Relaxed surfaces of Gd3InO (Pm-3m)

Miller indices refer to the conventional cell with roughly a = 4.9 Å. A slab's termination, or an adsorbate's site, needn't be the most stable one. Unless it was free, the lattice is the bulk crystal's, which may come from another functional.

A (100) slab (12 Gd, 4 In and 4 O atoms), relaxed in RPBE with the first 10 atoms held:
20
Lattice="6.9291 0 0 0 6.9651 0 0 0 22.7483" pbc="T T F"
Gd 1.734 1.731 6.409
Gd 5.195 1.731 6.409
O 0 3.476 6.413
Gd 1.73 5.214 6.409
Gd 5.199 5.214 6.409
O 3.465 6.958 6.413
Gd 0 3.447 8.896
In 3.465 3.447 8.896
In 0 6.929 8.896
Gd 3.465 6.929 8.896
Gd 1.734 1.681 11.392
Gd 5.195 1.681 11.392
O 0 3.42 11.417
Gd 1.731 5.164 11.392
Gd 5.198 5.164 11.392
O 3.465 6.902 11.417
In 3.465 3.426 13.599
In 0 6.908 13.599
Gd 0 3.403 13.865
Gd 3.465 6.886 13.865

A (100) slab with N added as an adsorbate (12 Gd, 4 In, 1 N and 4 O atoms, net moment 0.2 μB), relaxed in RPBE with the first 10 atoms held:
21
Lattice="6.9291 0 0 0 6.9651 0 0 0 22.7483" pbc="T T F"
Gd 0 3.412 6.437
Gd 3.465 6.894 6.437
In 3.465 3.433 6.688
In 0 6.916 6.688
Gd 1.732 1.687 8.896
Gd 5.197 1.687 8.896
O 0 3.429 8.896
Gd 1.732 5.17 8.896
Gd 5.197 5.17 8.896
O 3.465 6.911 8.896
Gd -0.001 3.452 11.406
In 0 6.916 11.365
Gd 3.465 6.942 11.4
In 3.464 3.447 11.534
O 0.001 3.474 13.901
O 3.465 6.947 13.857
Gd 1.643 1.63 14.01
Gd 5.288 1.63 14.012
Gd 1.639 5.3 14.007
Gd 5.291 5.3 14.009
N 0.001 6.95 14.508

A (100) slab (12 Gd, 4 In and 4 O atoms), relaxed in RPBE with the first 10 atoms held:
20
Lattice="6.9291 0 0 0 6.9651 0 0 0 22.7483" pbc="T T F"
Gd 0 3.412 6.437
Gd 3.465 6.894 6.437
In 3.465 3.433 6.688
In 0 6.916 6.688
Gd 1.732 1.687 8.896
Gd 5.197 1.687 8.896
O 0 3.429 8.896
Gd 1.732 5.17 8.896
Gd 5.197 5.17 8.896
O 3.465 6.911 8.896
Gd -0.001 3.456 11.371
Gd 3.465 6.94 11.371
In 3.464 3.448 11.476
In 0 6.931 11.476
Gd 1.734 1.731 13.887
Gd 5.197 1.731 13.89
O 0.001 3.472 13.871
Gd 1.731 5.212 13.886
Gd 5.199 5.213 13.888
O 3.465 6.953 13.864

A (100) slab (18 Gd, 6 In and 6 O atoms), relaxed in r2SCAN with the first 10 atoms held:
30
Lattice="6.7922 0 0 0 6.8819 0 0 0 27.4645" pbc="T T F"
Gd 1.698 1.587 12.524
Gd 5.094 1.587 12.524
O 0 3.307 12.524
Gd 1.698 5.028 12.524
Gd 5.094 5.028 12.524
O 3.396 6.748 12.524
Gd 0 3.263 14.941
In 3.396 3.263 14.941
In 0 6.704 14.941
Gd 3.396 6.704 14.941
Gd 1.697 1.713 7.653
Gd 5.095 1.713 7.653
O 0 3.431 7.667
Gd 1.699 5.154 7.653
Gd 5.093 5.154 7.653
O 3.396 6.872 7.667
In 3.396 3.365 10.042
In 0 6.806 10.042
Gd 0 3.385 10.116
Gd 3.396 6.826 10.116
Gd 1.702 1.501 17.38
Gd 5.09 1.501 17.38
O 0 3.215 17.404
Gd 1.694 4.942 17.38
Gd 5.098 4.942 17.38
O 3.396 6.656 17.404
In 3.396 3.226 19.562
In 0 6.667 19.562
Gd 0 3.163 19.822
Gd 3.396 6.604 19.822

A (111) slab (12 Gd, 4 In and 4 O atoms, net moment 0.4 μB), relaxed in r2SCAN with the first 10 atoms held:
20
Lattice="6.7922 0 0 3.3961 5.9856 0 0 0 25.1059" pbc="T T F"
In 3.396 1.927 10.469
Gd 6.792 1.927 10.469
Gd 5.094 4.92 10.469
Gd 8.49 4.92 10.469
O 6.792 3.905 11.858
Gd 1.698 2.89 13.248
Gd 5.094 2.89 13.248
In 3.396 5.883 13.248
Gd 6.792 5.883 13.248
O 3.396 1.876 14.637
Gd 1.683 0.954 7.624
Gd 5.109 0.954 7.624
Gd 3.396 3.971 7.675
In 6.792 3.942 7.766
O 3.396 5.944 9.097
In 6.792 3.863 15.931
Gd 3.396 3.906 16.096
Gd 1.716 0.901 16.152
Gd 5.076 0.901 16.152
O 3.396 5.867 16.985

A (221) slab (42 Gd, 14 In and 14 O atoms), relaxed in r2SCAN:
70
Lattice="6.8819 0 0 0.3566 20.4935 0 0 0 26.5945" pbc="T T F"
Gd 3.411 0.322 7.51
In 0.384 20.442 7.9
Gd 5.509 17.797 8.442
Gd 1.876 7.39 8.519
Gd 5.273 7.531 8.548
Gd 2.05 17.753 8.536
O 3.491 2.2 8.65
O 0.24 12.678 8.872
Gd 3.564 4.5 9.082
Gd 0.276 14.843 9.138
In 0.113 4.686 9.337
In 3.703 14.889 9.334
Gd 1.972 11.838 9.87
Gd 5.39 11.867 9.863
Gd 5.248 1.734 10.08
Gd 1.742 1.755 10.106
O 3.546 6.762 10.058
O 0.307 17.101 10.101
In 0.193 9.088 10.864
In 3.793 19.392 10.895
Gd 3.64 9.054 10.992
Gd 0.354 19.376 11.005
O 3.683 11.414 11.569
O 0.043 1.171 11.741
Gd 1.871 6.234 11.703
Gd 5.274 6.235 11.678
Gd 2.001 16.529 11.736
Gd 5.447 16.549 11.665
In 0.278 13.678 12.423
Gd 3.694 13.675 12.399
Gd 0.082 3.435 12.512
In 3.531 3.44 12.473
Gd 1.965 10.823 13.237
Gd 5.402 10.856 13.229
O 0.134 5.715 13.297
O 3.753 15.962 13.297
Gd 1.747 0.574 13.365
Gd 5.184 0.608 13.356
Gd 0.185 7.996 14.082
In 3.618 7.99 14.12
In 0.346 18.246 14.171
Gd 3.812 18.249 14.195
Gd 1.876 5.196 14.915
Gd 5.278 5.196 14.89
O 0.224 10.259 14.853
Gd 2.059 15.375 14.929
Gd 5.505 15.395 14.858
O 3.466 0.017 15.024
Gd 3.51 2.377 15.602
Gd 0.27 12.548 15.589
In 0.074 2.343 15.73
In 3.712 12.532 15.699
O 3.603 4.668 16.535
Gd 1.901 9.696 16.513
Gd 5.407 9.675 16.487
O 0.317 14.823 16.493
Gd 2.117 20.058 16.731
Gd 5.535 20.086 16.723
In 0.155 6.745 17.257
In 3.803 17.036 17.26
Gd 3.585 6.93 17.511
Gd 0.348 17.082 17.455
O 0.385 19.247 17.722
O 3.658 9.229 17.943
Gd 1.876 3.9 18.046
Gd 5.273 4.041 18.075
Gd 5.456 14.172 18.059
Gd 1.997 14.128 18.152
In 0.24 11.482 18.693
Gd 3.738 11.109 19.082

A (110) slab (18 Gd, 6 In and 6 O atoms, net moment 1.5 μB), relaxed in r2SCAN:
30
Lattice="6.8819 0 0 0.1783 9.6676 0 0 0 25.5683" pbc="T T F"
Gd 5.261 2.343 7.712
Gd 1.774 2.446 7.765
Gd 6.942 4.958 9.253
Gd 0.203 9.545 9.277
In 3.458 0.123 9.43
O 6.922 2.42 9.41
In 3.517 4.725 9.42
O 7.005 7.235 9.572
Gd 1.88 7.248 11.021
Gd 5.246 7.26 11.017
Gd 1.733 2.418 11.108
Gd 5.222 2.439 11.092
O 3.486 2.419 12.784
Gd 3.519 4.851 12.784
In 6.954 4.854 12.784
O 3.563 7.257 12.784
In 0.183 9.656 12.784
Gd 3.634 9.659 12.784
Gd 1.733 2.418 14.46
Gd 5.222 2.439 14.476
Gd 1.88 7.248 14.547
Gd 5.246 7.26 14.551
O 7.005 7.235 15.996
In 3.458 0.123 16.139
In 3.517 4.725 16.148
O 6.922 2.42 16.159
Gd 6.942 4.958 16.315
Gd 0.203 9.545 16.291
Gd 1.774 2.446 17.804
Gd 5.261 2.343 17.857
